Relaxed structures from a DFT study of the Σ13 (320)[001] symmetric tilt grain boundary in rock-salt TiC

They can include metastable forms and reference structures, such as a clean host or a free molecule. Learned potentials proposed many of the starting structures, and made any amorphous part.

One form of the boundary (40 C and 40 Ti atoms), relaxed in r2SCAN:
80
Lattice="4.3276 0 0 -2.1638 7.8016 0 0 0 24.2754" pbc="T T T"
C 0.968 0.598 0.294
Ti 3.128 0.596 0.302
C 0.968 3.596 0.889
Ti 3.131 3.582 0.855
Ti -1.202 6.618 1.436
C 0.96 6.618 1.52
Ti 0.976 1.783 2.115
C 3.142 1.779 2.13
C -1.2 4.8 2.616
Ti 0.961 4.757 2.565
C 0.953 0.059 3.405
Ti 3.1 0.06 3.354
C 1.021 2.958 3.89
Ti 3.185 2.975 3.893
Ti -1.302 5.984 4.209
C 0.841 6.201 4.769
Ti 1.082 1.309 5.454
C 3.246 1.352 5.454
Ti 1.082 4.193 5.454
C -1.082 4.323 5.454
C 1.323 6.201 6.139
Ti -0.862 5.984 6.699
C 1.143 2.958 7.018
Ti 3.306 2.975 7.015
C 1.211 0.059 7.503
Ti 3.391 0.06 7.554
C -0.964 4.8 8.292
Ti 1.202 4.757 8.343
Ti 1.187 1.783 8.793
C 3.349 1.779 8.778
C 1.203 6.618 9.388
Ti -0.961 6.618 9.472
C 1.196 3.596 10.019
Ti -0.967 3.582 10.053
C 1.195 0.598 10.614
Ti 3.363 0.596 10.606
C -0.966 5.412 11.229
Ti 1.197 5.417 11.242
Ti 1.197 2.385 11.804
C 3.362 2.39 11.817
Ti -0.964 7.206 12.439
C 1.195 7.203 12.432
Ti -0.967 4.219 12.992
C 1.196 4.206 13.027
Ti 3.366 1.183 13.574
C 1.203 1.184 13.658
C -0.979 6.022 14.267
Ti 1.187 6.019 14.253
Ti 1.202 3.044 14.703
C 3.364 3.001 14.754
Ti -0.936 7.741 15.492
C 1.211 7.742 15.543
Ti -1.021 4.827 16.03
C 1.143 4.844 16.027
Ti 3.465 1.817 16.347
C 1.323 1.601 16.906
C 3.246 3.479 17.592
Ti 1.082 3.609 17.592
C -1.082 6.45 17.592
Ti 1.082 6.493 17.592
C 0.841 1.601 18.277
Ti 3.026 1.817 18.837
Ti -1.142 4.827 19.153
C 1.021 4.844 19.156
C 0.953 7.742 19.641
Ti -1.228 7.741 19.692
C 3.128 3.001 20.429
Ti 0.961 3.044 20.48
C -1.185 6.022 20.916
Ti 0.976 6.019 20.93
C 0.96 1.184 21.525
Ti 3.125 1.183 21.609
C 0.968 4.206 22.156
Ti 3.131 4.219 22.191
Ti -1.2 7.206 22.744
C 0.968 7.203 22.751
Ti 0.967 2.385 23.38
C 3.13 2.39 23.367
Ti 0.967 5.417 23.941
C -1.198 5.412 23.954

One form of the boundary (80 C and 80 Ti atoms), relaxed in r2SCAN:
160
Lattice="8.6551 0 0 2.1638 7.8016 0 0 0 24.3442" pbc="T T T"
C 1.074 0.598 0.157
Ti 3.248 0.597 0.152
C 5.417 0.601 0.152
Ti 7.571 0.596 0.171
C 1.081 3.59 0.742
Ti 3.259 3.58 0.71
C 5.41 3.592 0.74
Ti 7.56 3.579 0.712
Ti 3.227 6.618 1.286
C 5.411 6.632 1.349
Ti 7.592 6.623 1.286
C 9.736 6.607 1.391
Ti 1.073 1.775 1.978
C 3.246 1.786 1.978
Ti 5.419 1.793 1.989
C 7.572 1.772 2.018
Ti 9.738 4.726 2.381
C 3.233 4.798 2.468
Ti 5.409 4.794 2.457
C 7.586 4.799 2.469
Ti 3.246 0.064 3.141
C 1.093 0.065 3.272
C 5.398 0.066 3.274
Ti 7.574 0.066 3.322
C 1.085 2.982 3.756
Ti 3.238 2.973 3.767
C 5.406 2.968 3.768
Ti 7.581 2.985 3.757
Ti 3.305 5.973 4.048
Ti 7.514 5.977 4.046
C 5.409 6.062 4.296
C 9.738 6.36 4.939
Ti 1.082 1.314 5.334
Ti 5.41 1.314 5.32
C 3.245 1.375 5.35
C 7.573 1.375 5.304
Ti 5.409 4.224 5.315
Ti 9.737 4.224 5.339
C 3.245 4.354 5.325
C 7.573 4.354 5.328
C 5.41 6.36 5.714
C 9.736 6.062 6.358
Ti 3.186 5.977 6.607
Ti 7.633 5.973 6.606
C 1.079 2.968 6.886
Ti 3.253 2.985 6.897
C 5.412 2.982 6.898
Ti 7.565 2.973 6.886
Ti 3.246 0.066 7.332
C 1.071 0.066 7.38
C 5.42 0.065 7.382
Ti 7.573 0.064 7.512
C 3.258 4.799 8.185
C 7.561 4.798 8.186
Ti 9.736 4.794 8.196
Ti 5.41 4.726 8.273
C 3.245 1.772 8.636
Ti 1.091 1.793 8.665
Ti 5.4 1.775 8.675
C 7.574 1.786 8.676
C 5.408 6.607 9.262
C 9.738 6.632 9.305
Ti 3.264 6.623 9.368
Ti 7.555 6.618 9.367
C 1.083 3.592 9.913
Ti 3.233 3.579 9.942
C 5.409 3.59 9.912
Ti 7.586 3.58 9.944
C 1.089 0.601 10.502
Ti 3.243 0.596 10.483
C 5.402 0.598 10.496
Ti 7.575 0.597 10.502
C 3.245 5.413 11.121
Ti 5.407 5.417 11.147
C 7.574 5.411 11.122
Ti 9.74 5.42 11.124
Ti 1.085 2.384 11.678
C 3.246 2.388 11.705
Ti 5.407 2.382 11.702
C 7.573 2.391 11.704
Ti 3.248 7.206 12.343
C 5.402 7.201 12.324
Ti 7.571 7.204 12.324
C 9.745 7.203 12.329
Ti 3.259 4.222 12.884
C 5.408 4.209 12.913
Ti 7.56 4.222 12.882
C 9.738 4.211 12.914
Ti 3.227 1.178 13.458
C 5.408 1.169 13.521
Ti 7.592 1.183 13.458
C 1.083 1.195 13.563
C 3.247 6.03 14.19
Ti 5.4 6.009 14.161
C 7.573 6.016 14.15
Ti 9.746 6.026 14.151
C 3.233 3.003 14.641
Ti 5.41 3.008 14.63
C 7.586 3.004 14.64
Ti 1.081 3.076 14.553
Ti 7.573 7.738 15.313
C 5.421 7.736 15.446
C 9.726 7.736 15.444
Ti 3.245 7.735 15.494
Ti 3.238 4.817 15.929
C 5.413 4.834 15.94
Ti 7.581 4.828 15.939
C 9.734 4.819 15.928
Ti 3.305 1.825 16.218
Ti 7.514 1.828 16.22
C 5.41 1.739 16.468
C 1.081 1.442 17.111
C 3.246 3.447 17.5
C 7.574 3.447 17.497
Ti 1.082 3.578 17.511
Ti 5.41 3.578 17.487
C 3.246 6.427 17.476
C 7.574 6.427 17.522
Ti 5.409 6.488 17.492
Ti 9.736 6.488 17.506
C 5.409 1.442 17.887
C 1.083 1.739 18.53
Ti 3.186 1.828 18.778
Ti 7.632 1.825 18.779
Ti 3.254 4.828 19.058
C 5.407 4.819 19.07
Ti 7.566 4.817 19.069
C 9.74 4.834 19.058
Ti 7.572 7.735 19.504
C 5.399 7.736 19.554
C 9.748 7.736 19.552
Ti 3.246 7.738 19.684
Ti 1.083 3.008 20.368
C 3.258 3.004 20.358
C 7.561 3.003 20.357
Ti 5.409 3.076 20.445
C 3.245 6.016 20.848
Ti 5.419 6.026 20.847
C 7.574 6.03 20.808
Ti 9.728 6.009 20.837
C 5.411 1.195 21.434
C 1.081 1.169 21.477
Ti 3.264 1.183 21.539
Ti 7.554 1.178 21.54
Ti 3.233 4.222 22.116
C 5.41 4.211 22.084
Ti 7.586 4.222 22.114
C 9.736 4.209 22.085
Ti 3.243 7.204 22.674
C 5.417 7.203 22.668
Ti 7.576 7.206 22.655
C 9.73 7.201 22.674
Ti 1.079 2.382 23.296
C 3.245 2.391 23.294
Ti 5.412 2.384 23.32
C 7.574 2.388 23.293
C 3.246 5.411 23.876
Ti 5.412 5.42 23.874
C 7.573 5.413 23.877
Ti 9.734 5.417 23.85

One form of the boundary (80 C and 80 Ti atoms), relaxed in r2SCAN:
160
Lattice="8.6551 0 0 -2.1638 7.8016 0 0 0 24.5047" pbc="T T T"
C -0.001 6.286 0.329
Ti 2.167 6.274 0.323
C 4.329 6.285 0.324
Ti 6.489 6.28 0.347
Ti -0.001 1.512 0.899
C 2.164 1.505 0.907
Ti 4.333 1.501 0.871
C 6.493 1.506 0.899
Ti 0.001 4.494 1.517
C 2.169 4.492 1.534
Ti 4.332 4.493 1.524
C 6.489 4.494 1.516
Ti -0.018 7.475 2.085
C 2.164 7.49 2.119
Ti 4.34 7.485 2.08
C 6.49 7.489 2.117
C 0.002 2.72 2.728
Ti 2.175 2.71 2.655
Ti 6.484 2.713 2.667
C 4.331 2.699 2.762
C 0.005 5.69 3.361
Ti 2.163 5.681 3.353
C 4.328 5.664 3.38
Ti 6.495 5.694 3.356
Ti 4.32 0.82 3.75
Ti -0.014 0.884 3.836
C 2.159 0.881 3.863
C 6.475 0.882 3.865
Ti 0.008 3.956 4.495
Ti 4.33 3.96 4.535
C 6.53 3.958 4.587
C 2.166 3.944 4.661
Ti 4.314 6.957 5.073
C 6.472 6.835 5.173
Ti 0.008 6.887 5.157
C 2.174 6.87 5.17
Ti 2.044 2.055 5.433
Ti 6.577 2.141 5.473
C -0.002 2.155 5.694
Ti -0.033 0.289 6.73
C 6.467 0.447 6.739
C 2.186 0.485 6.732
C 4.329 4.646 6.701
Ti 6.54 5.105 6.713
Ti 2.116 5.218 6.679
C 0.006 5.263 6.747
Ti 4.345 0.38 6.764
C 4.783 3.225 6.782
C -0.054 2.441 7.139
C 4.311 2.233 7.812
Ti 6.45 2.118 8.038
Ti 2.177 2.069 8.057
Ti -0.008 6.888 8.323
C 2.181 6.888 8.277
C 6.471 6.871 8.323
Ti 4.332 6.96 8.433
Ti 0.006 3.957 8.804
C 2.151 3.949 8.865
C 6.514 3.955 8.919
Ti 4.308 3.947 9
C 2.154 0.894 9.618
C 6.501 0.881 9.633
Ti 0.004 0.829 9.724
Ti 4.334 0.937 9.663
C 0.006 5.691 10.07
Ti 2.147 5.703 10.104
C 4.318 5.708 10.126
Ti 6.501 5.673 10.122
C 0.002 2.702 10.712
Ti 2.136 2.734 10.823
C 4.322 2.728 10.778
Ti 6.518 2.731 10.815
Ti 0.011 7.484 11.386
C 2.158 7.509 11.363
Ti 4.313 7.494 11.406
C 6.495 7.5 11.367
Ti 0.004 4.509 11.947
C 2.154 4.51 11.948
Ti 4.322 4.508 11.963
C 6.499 4.508 11.953
Ti 0.003 1.522 12.6
C 2.162 1.516 12.577
Ti 4.324 1.528 12.575
C 6.492 1.516 12.581
Ti 2.159 6.301 13.124
C -0.001 6.295 13.151
C 4.328 6.297 13.159
Ti 6.493 6.29 13.152
C 0.002 3.308 13.768
Ti 2.16 3.308 13.776
C 4.322 3.31 13.786
Ti 6.491 3.307 13.77
Ti 2.151 0.316 14.332
Ti 6.509 0.326 14.337
C 0.001 0.312 14.369
C 4.327 0.311 14.372
Ti 0.007 5.089 14.919
Ti 4.316 5.092 14.907
C 2.161 5.103 15.014
C 6.49 5.082 14.981
Ti -0.004 2.108 15.608
C 2.164 2.138 15.632
Ti 4.328 2.12 15.605
C 6.487 2.112 15.614
Ti 2.172 6.981 16.003
C 0.016 6.919 16.117
C 4.333 6.921 16.115
Ti 6.505 6.918 16.089
Ti 6.484 3.845 16.748
C -0.038 3.844 16.839
Ti 2.161 3.841 16.788
C 4.326 3.858 16.913
Ti 2.177 0.845 17.325
C 4.317 0.932 17.422
Ti 6.483 0.915 17.409
C 0.019 0.966 17.426
Ti -0.085 5.661 17.725
Ti 4.447 5.747 17.685
C 6.493 5.646 17.946
Ti 4.375 2.583 18.932
C 6.485 2.538 18.999
Ti -0.048 2.697 18.965
C 2.162 3.155 18.954
C 1.708 4.577 19.034
C 4.306 7.317 18.984
C 0.024 7.355 18.991
Ti 2.147 7.421 19.017
Ti 6.525 7.512 18.982
C 6.546 5.361 19.392
C 2.18 5.569 20.064
Ti 0.042 5.683 20.29
Ti 4.314 5.733 20.309
C 4.31 0.914 20.53
C 0.02 0.931 20.576
Ti 6.5 0.913 20.575
Ti 2.159 0.842 20.685
Ti 6.485 3.845 21.056
C 4.341 3.853 21.117
C -0.023 3.846 21.172
Ti 2.183 3.854 21.252
C -0.01 6.92 21.886
Ti 2.157 6.865 21.916
C 4.337 6.908 21.87
Ti 6.488 6.973 21.977
C 6.485 2.111 22.322
Ti -0.01 2.128 22.374
C 2.173 2.093 22.378
Ti 4.345 2.098 22.356
C 2.17 5.074 23.03
C 6.489 5.099 22.965
Ti -0.027 5.07 23.068
Ti 4.355 5.067 23.076
C -0.004 0.301 23.62
C 4.334 0.293 23.615
Ti 6.481 0.318 23.638
Ti 2.178 0.308 23.658
C -0.007 3.294 24.205
Ti 2.169 3.293 24.215
C 4.338 3.292 24.201
Ti 6.487 3.293 24.199

One form of the boundary (40 C and 40 Ti atoms), relaxed in r2SCAN:
80
Lattice="4.3276 0 0 -2.1638 7.8016 0 0 0 24.6387" pbc="T T T"
C -0.005 6.371 0.313
Ti 2.161 6.378 0.343
Ti -0.007 1.597 0.887
C 2.157 1.592 0.887
Ti -0.005 4.588 1.49
C 2.159 4.58 1.499
Ti -0.004 7.573 2.078
C 2.158 7.586 2.103
Ti 2.158 2.809 2.631
C -0.004 2.79 2.699
C -0.001 5.779 3.353
Ti 2.162 5.759 3.351
Ti -0.013 0.996 3.814
C 2.16 0.945 3.859
Ti 0 3.983 4.472
C 2.143 4.006 4.542
Ti 0 7.005 5.05
C 2.166 6.908 5.192
Ti 2.172 2.159 5.449
C 0.009 2.286 5.721
Ti 0.024 0.355 6.732
C -0.455 3.289 6.729
C 2.172 0.483 6.772
C -0.006 4.711 6.825
Ti 2.169 5.111 6.816
Ti 2.317 2.081 8.099
C 2.172 6.816 8.319
Ti 0.007 6.905 8.407
C 2.134 3.889 8.937
Ti 0.013 3.911 9.008
C 2.187 0.805 9.668
Ti 0.025 0.756 9.776
C 0.005 5.613 10.146
Ti 2.168 5.62 10.168
C 0.004 2.629 10.766
Ti 2.167 2.632 10.872
C 2.173 7.419 11.418
Ti 0.014 7.402 11.451
Ti 0.004 4.421 12.001
C 2.168 4.423 11.993
C 2.169 1.431 12.632
Ti 0.003 1.424 12.662
C 0.007 6.21 13.206
Ti 2.171 6.205 13.206
C 0.005 3.222 13.819
Ti 2.169 3.213 13.809
C 0.005 0.216 14.423
Ti 2.168 0.229 14.397
Ti 0.006 4.992 14.95
C 2.168 5.011 15.018
Ti 0.002 2.043 15.67
C 2.165 2.023 15.672
Ti 2.177 6.805 16.134
C 0.003 6.857 16.178
Ti 2.163 3.819 16.791
C 0.021 3.796 16.861
Ti 2.164 0.796 17.37
C -0.002 0.893 17.511
Ti -0.009 5.643 17.768
C 2.155 5.516 18.04
C 2.619 4.513 19.048
Ti -0.005 2.691 19.136
C 2.17 3.09 19.145
C -0.008 7.318 19.091
Ti 2.14 7.447 19.051
Ti -0.153 5.721 20.418
C -0.008 0.985 20.638
Ti 2.156 0.897 20.727
C 0.029 3.912 21.257
Ti 2.15 3.891 21.327
C -0.023 6.997 21.987
Ti 2.139 7.045 22.096
Ti -0.004 2.182 22.487
C 2.159 2.189 22.466
C 2.16 5.173 23.085
Ti -0.003 5.169 23.191
C -0.009 0.383 23.737
Ti 2.15 0.4 23.77
C -0.004 3.378 24.313
Ti 2.16 3.38 24.321

One form of the boundary (40 C and 40 Ti atoms), relaxed in r2SCAN:
80
Lattice="4.3276 0 0 -2.1638 7.8016 0 0 0 24.7916" pbc="T T T"
C 1.083 2.38 0.041
Ti 3.245 2.381 0.054
Ti -1.079 5.383 0.62
C 1.083 5.384 0.633
Ti 1.082 0.578 1.23
C 3.248 0.587 1.247
Ti 1.08 3.572 1.826
C 3.247 3.567 1.845
C -1.078 6.605 2.431
Ti 1.086 6.594 2.36
C 1.079 1.783 3.117
Ti 3.248 1.768 3.059
Ti -1.07 4.745 3.583
C 1.08 4.746 3.62
Ti -1.074 7.793 4.178
C 3.255 0.003 4.278
Ti 1.073 2.891 4.86
C 3.244 2.961 4.962
Ti 1.08 6.038 5.157
C -1.117 6.014 5.291
Ti -1.108 4.256 6.536
C -0.506 6.325 6.53
Ti 3.228 1.422 6.585
C 1.072 1.523 6.569
C -1.119 6.037 7.771
Ti 1.079 6.066 7.908
C 3.243 2.988 8.128
Ti 1.073 2.931 8.233
C 3.251 0.046 8.769
Ti 1.087 0.034 8.868
Ti -1.072 4.785 9.491
C 1.078 4.785 9.454
C 1.077 1.818 9.961
Ti 3.246 1.805 10.016
C -1.08 6.641 10.634
Ti 1.084 6.632 10.703
Ti 1.078 3.609 11.249
C 3.246 3.604 11.229
Ti 1.081 0.613 11.834
C 3.246 0.621 11.821
Ti -1.081 5.42 12.449
C 1.081 5.422 12.436
C 1.081 2.418 13.029
Ti 3.243 2.419 13.016
C -1.084 7.215 13.643
Ti 1.081 7.223 13.626
C -1.084 4.235 14.24
Ti 1.084 4.229 14.221
Ti 1.078 1.207 14.756
C 3.242 1.197 14.827
Ti -1.084 6.033 15.454
C 1.085 6.018 15.513
C 1.084 3.055 16.016
Ti 3.234 3.057 15.978
Ti 3.238 0.009 16.574
C -1.091 7.799 16.673
Ti 1.09 4.911 17.256
C -1.08 4.841 17.358
Ti 1.083 1.763 17.553
C 3.281 1.788 17.687
C 2.67 1.477 18.925
Ti 3.272 3.545 18.931
C 1.092 6.278 18.965
Ti -1.064 6.38 18.981
C 3.283 1.765 20.167
Ti 1.085 1.736 20.303
C -1.079 4.814 20.524
Ti 1.091 4.87 20.628
C -1.087 7.756 21.165
Ti 1.077 7.767 21.264
C 1.086 3.017 21.849
Ti 3.236 3.017 21.887
Ti -1.082 5.997 22.411
C 1.087 5.984 22.356
C 3.244 1.16 23.03
Ti 1.08 1.169 23.099
C -1.082 4.198 23.625
Ti 1.086 4.192 23.645
C -1.082 7.181 24.217
Ti 1.083 7.189 24.229

The cleaved cell (40 C and 40 Ti atoms), relaxed in r2SCAN:
80
Lattice="4.3276 0 0 -2.1638 7.8016 0 0 0 37.2754" pbc="T T F"
C 1.194 2.517 6.388
Ti 3.359 2.527 6.443
C -0.97 4.268 7.456
Ti 1.194 4.22 7.572
C 3.358 1.309 8.01
Ti 1.194 1.366 8.095
Ti -0.97 5.922 8.747
C 1.193 5.978 8.664
C 1.194 3.024 9.29
Ti 3.358 3.02 9.349
C 1.194 0.009 9.759
Ti 1.194 7.798 9.765
C -0.97 4.825 10.476
Ti 1.194 4.825 10.517
Ti 1.195 1.812 11.076
C 3.357 1.819 11.059
Ti -0.969 6.629 11.675
C 1.194 6.627 11.663
Ti -0.97 3.611 12.292
C 1.194 3.615 12.273
Ti 3.359 0.608 12.844
C 1.193 0.613 12.856
C -0.97 5.429 13.466
Ti 1.192 5.434 13.465
Ti 1.195 2.408 14.051
C 3.357 2.412 14.066
Ti -0.969 7.22 14.68
C 1.19 7.222 14.681
Ti -0.972 4.239 15.237
C 1.191 4.222 15.276
Ti 3.361 1.202 15.814
C 1.199 1.204 15.899
C -0.985 6.04 16.511
Ti 1.182 6.037 16.496
C 3.359 3.021 16.999
Ti 1.198 3.064 16.951
Ti -0.941 7.761 17.74
C 1.205 7.762 17.788
Ti -1.031 4.847 18.28
C 1.133 4.865 18.273
Ti 3.461 1.834 18.593
C 1.317 1.62 19.153
C 3.235 3.497 19.836
Ti 1.07 3.627 19.838
C -1.094 6.469 19.843
Ti 1.07 6.513 19.845
C 0.829 1.624 20.527
Ti 3.009 1.835 21.078
Ti -1.156 4.837 21.405
C 1.008 4.859 21.408
Ti -1.242 7.754 21.927
C 0.94 7.758 21.881
C 3.112 3.018 22.676
Ti 0.946 3.056 22.722
C -1.198 6.036 23.163
Ti 0.963 6.03 23.172
C 0.946 1.206 23.776
Ti 3.112 1.207 23.853
C 0.955 4.212 24.417
Ti 3.116 4.224 24.457
Ti -1.213 7.209 24.969
C 0.954 7.216 24.99
Ti 0.951 2.418 25.626
C 3.116 2.415 25.62
C -1.212 5.422 26.212
Ti 0.954 5.417 26.2
C 0.953 0.62 26.798
Ti 3.115 0.617 26.77
C 0.952 3.603 27.511
Ti 3.117 3.593 27.514
Ti -1.212 6.618 27.928
C 0.952 6.622 27.984
Ti 0.952 1.714 28.536
C 3.117 1.772 28.619
Ti 0.952 4.962 29.178
C -1.211 4.903 29.26
Ti 3.116 0.012 29.706
C 0.952 0.061 29.823
Ti -1.212 6.12 30.831
C 0.952 6.106 30.887
